Relaxed structures from a DFT study of these cases:
- pseudomorphic Zr on bare TiN(111), ending in Ti
- Zr (P63/mmc)

They can include metastable forms and reference structures, such as a clean host or a free molecule. Learned potentials proposed many of the starting structures, and made any amorphous part.

Whole layers (N3OTi4Zr, net moment 1 μB), relaxed in r2SCAN+rVV10 with the first 4 atoms held:
9
Lattice="2.5869 -1.4935 0 0 2.9871 0 0 0 30.2" pbc="T T F"
O 0 0 2
Ti 1.725 0 2.95
N 0.862 1.494 4.169
Ti 0 0 5.389
N 1.725 0 6.624
Ti 0.862 1.494 7.867
N 0 0 9.064
Ti 1.725 0 10.222
Zr 0 0 12.83

Whole layers (N3OTi4Zr, net moment 1.4 μB), relaxed in r2SCAN+rVV10 with the first 4 atoms held:
9
Lattice="2.5869 -1.4935 0 0 2.9871 0 0 0 30.2" pbc="T T F"
O 0 0 2
Ti 1.725 0 2.95
N 0.862 1.494 4.169
Ti 0 0 5.389
N 1.725 0 6.622
Ti 0.862 1.494 7.86
N 0 0 9.077
Ti 1.725 0 10.206
Zr 1.725 0 12.983

Whole layers (N3OTi4Zr, net moment 0.2 μB), relaxed in PBEsol with the first 4 atoms held:
9
Lattice="2.5869 -1.4935 0 0 2.9871 0 0 0 30.2" pbc="T T F"
O 0 0 2
Ti 1.725 0 2.95
N 0.862 1.494 4.169
Ti 0 0 5.389
N 1.725 0 6.606
Ti 0.862 1.494 7.821
N 0 0 9.046
Ti 1.725 0 10.174
Zr 0.862 1.494 12.717

Whole layers (N3OTi4Zr, net moment 0.2 μB), relaxed in PBEsol with the first 4 atoms held:
9
Lattice="2.5869 -1.4935 0 0 2.9871 0 0 0 30.2" pbc="T T F"
O 0 0 2
Ti 1.725 0 2.95
N 0.862 1.494 4.169
Ti 0 0 5.389
N 1.721 0 6.61
Ti 0.862 1.493 7.838
N 2.583 1.493 9.044
Ti 1.705 0 10.173
Zr 1.5 1.493 12.708

Whole layers (N3OTi4Zr, net moment 0.1 μB), relaxed in rev-vdW-DF2 with the first 4 atoms held:
9
Lattice="2.5869 -1.4935 0 0 2.9871 0 0 0 30.2" pbc="T T F"
O 0 0 2
Ti 1.725 0 2.95
N 0.862 1.494 4.169
Ti 0 0 5.389
N 1.725 0 6.625
Ti 0.862 1.494 7.852
N 0 0 9.086
Ti 1.725 0 10.234
Zr 0.862 1.494 12.789

Whole layers (N3OTi4Zr, net moment 0.1 μB), relaxed in rev-vdW-DF2 with the first 4 atoms held:
9
Lattice="2.5869 -1.4935 0 0 2.9871 0 0 0 30.2" pbc="T T F"
O 0 0 2
Ti 1.725 0 2.95
N 0.862 1.494 4.169
Ti 0 0 5.389
N 1.721 0 6.628
Ti 0.864 1.494 7.867
N 2.584 1.494 9.082
Ti 1.704 0 10.234
Zr 1.483 1.493 12.779

Whole layers (N3OTi4Zr, net moment 0.4 μB), relaxed in RPBE with the first 4 atoms held:
9
Lattice="2.5869 -1.4935 0 0 2.9871 0 0 0 30.2" pbc="T T F"
O 0 0 2
Ti 1.725 0 2.95
N 0.862 1.494 4.169
Ti 0 0 5.389
N 1.725 0 6.656
Ti 0.862 1.494 7.903
N 0 0 9.155
Ti 1.725 0 10.321
Zr 0.862 1.494 12.932

Whole layers (N3OTi4Zr, net moment 0.3 μB), relaxed in RPBE with the first 4 atoms held:
9
Lattice="2.5869 -1.4935 0 0 2.9871 0 0 0 30.2" pbc="T T F"
O 0 0 2
Ti 1.725 0 2.95
N 0.862 1.494 4.169
Ti 0 0 5.389
N 1.721 0 6.658
Ti 0.863 1.494 7.915
N 2.583 1.494 9.151
Ti 1.704 0 10.319
Zr 1.437 1.494 12.925

Whole layers (N3OTi4Zr, net moment 0.6 μB), relaxed in r2SCAN+rVV10 with the first 4 atoms held:
9
Lattice="2.5869 -1.4935 0 0 2.9871 0 0 0 30.2" pbc="T T F"
O 0 0 2
Ti 1.725 0 2.95
N 0.862 1.494 4.169
Ti 0 0 5.389
N 1.725 0 6.621
Ti 0.862 1.494 7.847
N 0 0 9.071
Ti 1.724 0 10.228
Zr 0.865 1.494 12.795

Whole layers (N3OTi4Zr, net moment 0.6 μB), relaxed in r2SCAN+rVV10 with the first 4 atoms held:
9
Lattice="2.5869 -1.4935 0 0 2.9871 0 0 0 30.2" pbc="T T F"
O 0 0 2
Ti 1.725 0 2.95
N 0.862 1.494 4.169
Ti 0 0 5.389
N 1.723 0 6.622
Ti 0.862 1.494 7.849
N 2.586 1.494 9.071
Ti 1.718 0 10.228
Zr 0.971 1.494 12.795

Whole layers (N3OTi4Zr2, net moment 1 μB), relaxed in r2SCAN+rVV10 with the first 4 atoms held:
10
Lattice="2.5869 -1.4935 0 0 2.9871 0 0 0 30.2" pbc="T T F"
O 0 0 2
Ti 1.725 0 2.95
N 0.862 1.494 4.169
Ti 0 0 5.389
N 1.725 0 6.62
Ti 0.862 1.494 7.865
N 0 0 9.065
Ti 1.725 0 10.21
Zr 0.003 0 12.863
Zr 0.868 1.493 15.652

Whole layers (N3OTi4Zr2, net moment 0.9 μB), relaxed in r2SCAN+rVV10 with the first 4 atoms held:
10
Lattice="2.5869 -1.4935 0 0 2.9871 0 0 0 30.2" pbc="T T F"
O 0 0 2
Ti 1.725 0 2.95
N 0.862 1.494 4.169
Ti 0 0 5.389
N 1.724 0 6.62
Ti 0.862 1.494 7.867
N 0 0 9.067
Ti 1.724 0 10.207
Zr 2.583 1.493 12.856
Zr 1.721 -0.002 15.632

Whole layers (N3OTi4Zr2, net moment 0.5 μB), relaxed in r2SCAN+rVV10 with the first 4 atoms held:
10
Lattice="2.5869 -1.4935 0 0 2.9871 0 0 0 30.2" pbc="T T F"
O 0 0 2
Ti 1.725 0 2.95
N 0.862 1.494 4.169
Ti 0 0 5.389
N 1.727 -0.004 6.624
Ti 0.864 1.491 7.86
N 0.002 2.984 9.072
Ti 1.731 -0.012 10.218
Zr 0.604 1.94 12.836
Zr 1.909 -0.324 15.623

Whole layers (N3OTi4Zr2, net moment 0.9 μB), relaxed in r2SCAN+rVV10 with the first 4 atoms held:
10
Lattice="2.5869 -1.4935 0 0 2.9871 0 0 0 30.2" pbc="T T F"
O 0 0 2
Ti 1.725 0 2.95
N 0.862 1.494 4.169
Ti 0 0 5.389
N 1.723 -0.002 6.62
Ti 0.861 1.492 7.865
N 2.585 1.491 9.067
Ti 1.722 -0.004 10.21
Zr 2.479 1.307 12.861
Zr 0.709 1.228 15.655

Whole layers (N3OTi4Zr2, net moment 0.6 μB), relaxed in r2SCAN+rVV10 with the first 4 atoms held:
10
Lattice="2.5869 -1.4935 0 0 2.9871 0 0 0 30.2" pbc="T T F"
O 0 0 2
Ti 1.725 0 2.95
N 0.862 1.494 4.169
Ti 0 0 5.389
N 1.725 0 6.62
Ti 0.862 1.494 7.847
N 0 0 9.069
Ti 1.725 0 10.22
Zr 0.861 1.497 12.827
Zr 2.583 -1.487 15.623

Whole layers (N3OTi4Zr2), relaxed in PBEsol with the first 4 atoms held:
10
Lattice="2.5869 -1.4935 0 0 2.9871 0 0 0 30.2" pbc="T T F"
O 0 0 2
Ti 1.725 0 2.95
N 0.862 1.494 4.169
Ti 0 0 5.389
N 1.727 -0.004 6.611
Ti 0.865 1.489 7.837
N 0.003 2.982 9.05
Ti 1.73 -0.009 10.164
Zr 0.543 2.05 12.772
Zr 1.845 -0.204 15.416

Whole layers (N3OTi4Zr2), relaxed in rev-vdW-DF2 with the first 4 atoms held:
10
Lattice="2.5869 -1.4935 0 0 2.9871 0 0 0 30.2" pbc="T T F"
O 0 0 2
Ti 1.725 0 2.95
N 0.862 1.494 4.169
Ti 0 0 5.389
N 1.726 -0.003 6.629
Ti 0.864 1.49 7.867
N 0.002 2.983 9.089
Ti 1.73 -0.01 10.225
Zr 0.552 2.026 12.846
Zr 1.85 -0.225 15.539

Whole layers (N3OTi4Zr2, net moment 0.3 μB), relaxed in RPBE with the first 4 atoms held:
10
Lattice="2.5869 -1.4935 0 0 2.9871 0 0 0 30.2" pbc="T T F"
O 0 0 2
Ti 1.725 0 2.95
N 0.862 1.494 4.169
Ti 0 0 5.389
N 1.726 -0.003 6.659
Ti 0.863 1.492 7.915
N 0.001 2.984 9.155
Ti 1.73 -0.009 10.312
Zr 0.566 2.005 12.99
Zr 1.852 -0.224 15.803

Whole layers (N3OTi4Zr3, net moment 0.6 μB), relaxed in r2SCAN+rVV10 with the first 4 atoms held:
11
Lattice="2.5869 -1.4935 0 0 2.9871 0 0 0 30.2" pbc="T T F"
O 0 0 2
Ti 1.725 0 2.95
N 0.862 1.494 4.169
Ti 0 0 5.389
N 1.725 0 6.62
Ti 0.862 1.494 7.849
N 0 0 9.07
Ti 1.725 0 10.218
Zr 0.862 1.493 12.831
Zr 2.587 1.493 15.675
Zr 0.862 1.493 18.443

Whole layers (N3OTi4Zr3, net moment 0.6 μB), relaxed in r2SCAN+rVV10 with the first 4 atoms held:
11
Lattice="2.5869 -1.4935 0 0 2.9871 0 0 0 30.2" pbc="T T F"
O 0 0 2
Ti 1.725 0 2.95
N 0.862 1.494 4.169
Ti 0 0 5.389
N 1.725 0 6.62
Ti 0.862 1.494 7.847
N 0 0 9.068
Ti 1.725 0 10.222
Zr 0.862 1.494 12.815
Zr 0 0 15.662
Zr 1.725 0 18.435

Whole layers (N3OTi4Zr3, net moment 1 μB), relaxed in r2SCAN+rVV10 with the first 4 atoms held:
11
Lattice="2.5869 -1.4935 0 0 2.9871 0 0 0 30.2" pbc="T T F"
O 0 0 2
Ti 1.725 0 2.95
N 0.862 1.494 4.169
Ti 0 0 5.389
N 1.724 0 6.62
Ti 0.862 1.494 7.865
N 0 0 9.067
Ti 1.724 0 10.207
Zr 2.583 1.493 12.856
Zr 1.723 0 15.684
Zr 2.586 1.493 18.455

Whole layers (N3OTi4Zr3, net moment 0.5 μB), relaxed in r2SCAN+rVV10 with the first 4 atoms held:
11
Lattice="2.5869 -1.4935 0 0 2.9871 0 0 0 30.2" pbc="T T F"
O 0 0 2
Ti 1.725 0 2.95
N 0.862 1.494 4.169
Ti 0 0 5.389
N 1.721 0 6.623
Ti 0.859 1.494 7.857
N 2.583 1.494 9.072
Ti 1.712 0 10.218
Zr 1.192 1.494 12.832
Zr 1.285 0 15.659
Zr 1.07 1.494 18.428

Whole layers (N3OTi4Zr3, net moment 0.5 μB), relaxed in r2SCAN+rVV10 with the first 4 atoms held:
11
Lattice="2.5869 -1.4935 0 0 2.9871 0 0 0 30.2" pbc="T T F"
O 0 0 2
Ti 1.725 0 2.95
N 0.862 1.494 4.169
Ti 0 0 5.389
N 1.726 0.003 6.623
Ti 0.864 1.496 7.857
N 0.002 0.003 9.072
Ti 1.73 0.01 10.218
Zr 0.695 1.203 12.832
Zr 1.938 0.37 15.66
Zr 0.754 1.306 18.429

Whole layers (N3OTi4Zr3, net moment 1 μB), relaxed in r2SCAN+rVV10 with the first 4 atoms held:
11
Lattice="2.5869 -1.4935 0 0 2.9871 0 0 0 30.2" pbc="T T F"
O 0 0 2
Ti 1.725 0 2.95
N 0.862 1.494 4.169
Ti 0 0 5.389
N 1.725 0 6.619
Ti 0.862 1.494 7.865
N 0 0 9.066
Ti 1.725 0 10.209
Zr 0.007 0.002 12.864
Zr 0.871 1.497 15.7
Zr 0.007 0.003 18.459

Whole layers (N3OTi4Zr3), relaxed in PBEsol with the first 4 atoms held:
11
Lattice="2.5869 -1.4935 0 0 2.9871 0 0 0 30.2" pbc="T T F"
O 0 0 2
Ti 1.725 0 2.95
N 0.862 1.494 4.169
Ti 0 0 5.389
N 1.726 -0.003 6.609
Ti 0.864 1.49 7.835
N 0.002 2.983 9.049
Ti 1.729 -0.009 10.164
Zr 0.641 1.875 12.773
Zr 1.903 -0.312 15.54
Zr 0.667 1.828 18.184

Whole layers (N3OTi4Zr3), relaxed in rev-vdW-DF2 with the first 4 atoms held:
11
Lattice="2.5869 -1.4935 0 0 2.9871 0 0 0 30.2" pbc="T T F"
O 0 0 2
Ti 1.725 0 2.95
N 0.862 1.494 4.169
Ti 0 0 5.389
N 1.726 -0.003 6.628
Ti 0.864 1.49 7.865
N 0.002 2.983 9.088
Ti 1.731 -0.011 10.225
Zr 0.664 1.837 12.846
Zr 1.934 -0.364 15.648
Zr 0.7 1.773 18.337

Whole layers (N3OTi4Zr3, net moment 0.3 μB), relaxed in RPBE with the first 4 atoms held:
11
Lattice="2.5869 -1.4935 0 0 2.9871 0 0 0 30.2" pbc="T T F"
O 0 0 2
Ti 1.725 0 2.95
N 0.862 1.494 4.169
Ti 0 0 5.389
N 1.726 -0.002 6.658
Ti 0.863 1.492 7.913
N 0.001 2.985 9.155
Ti 1.729 -0.008 10.312
Zr 0.666 1.83 12.989
Zr 1.926 -0.354 15.869
Zr 0.705 1.765 18.663

Whole layers (N3OTi4Zr3, net moment 0.5 μB), relaxed in r2SCAN+rVV10 with the first 4 atoms held:
11
Lattice="2.5869 -1.4935 0 0 2.9871 0 0 0 30.2" pbc="T T F"
O 0 0 2
Ti 1.725 0 2.95
N 0.862 1.494 4.169
Ti 0 0 5.389
N 1.726 -0.003 6.623
Ti 0.864 1.49 7.857
N 0.002 2.984 9.072
Ti 1.73 -0.01 10.219
Zr 0.697 1.78 12.831
Zr 1.941 -0.378 15.659
Zr 0.749 1.687 18.427
